Relaxed crystal structures

Ga2Te3 (Cc), relaxed in r2SCAN+rVV10:
{"group": "Cc", "cell": {"a": 12.59, "b": 7.245, "c": 7.953, "beta": 120.27}, "sites": [["Ga", "4a", 0, 0.064, 0], ["Ga", "4a", 0.1625, 0.407, 0.494], ["Te", "4a", 0.0221, 0.4179, 0.109], ["Te", "4a", 0.2121, 0.087, 0.6483], ["Te", "4a", 0.3629, 0.3883, 0.115]]}
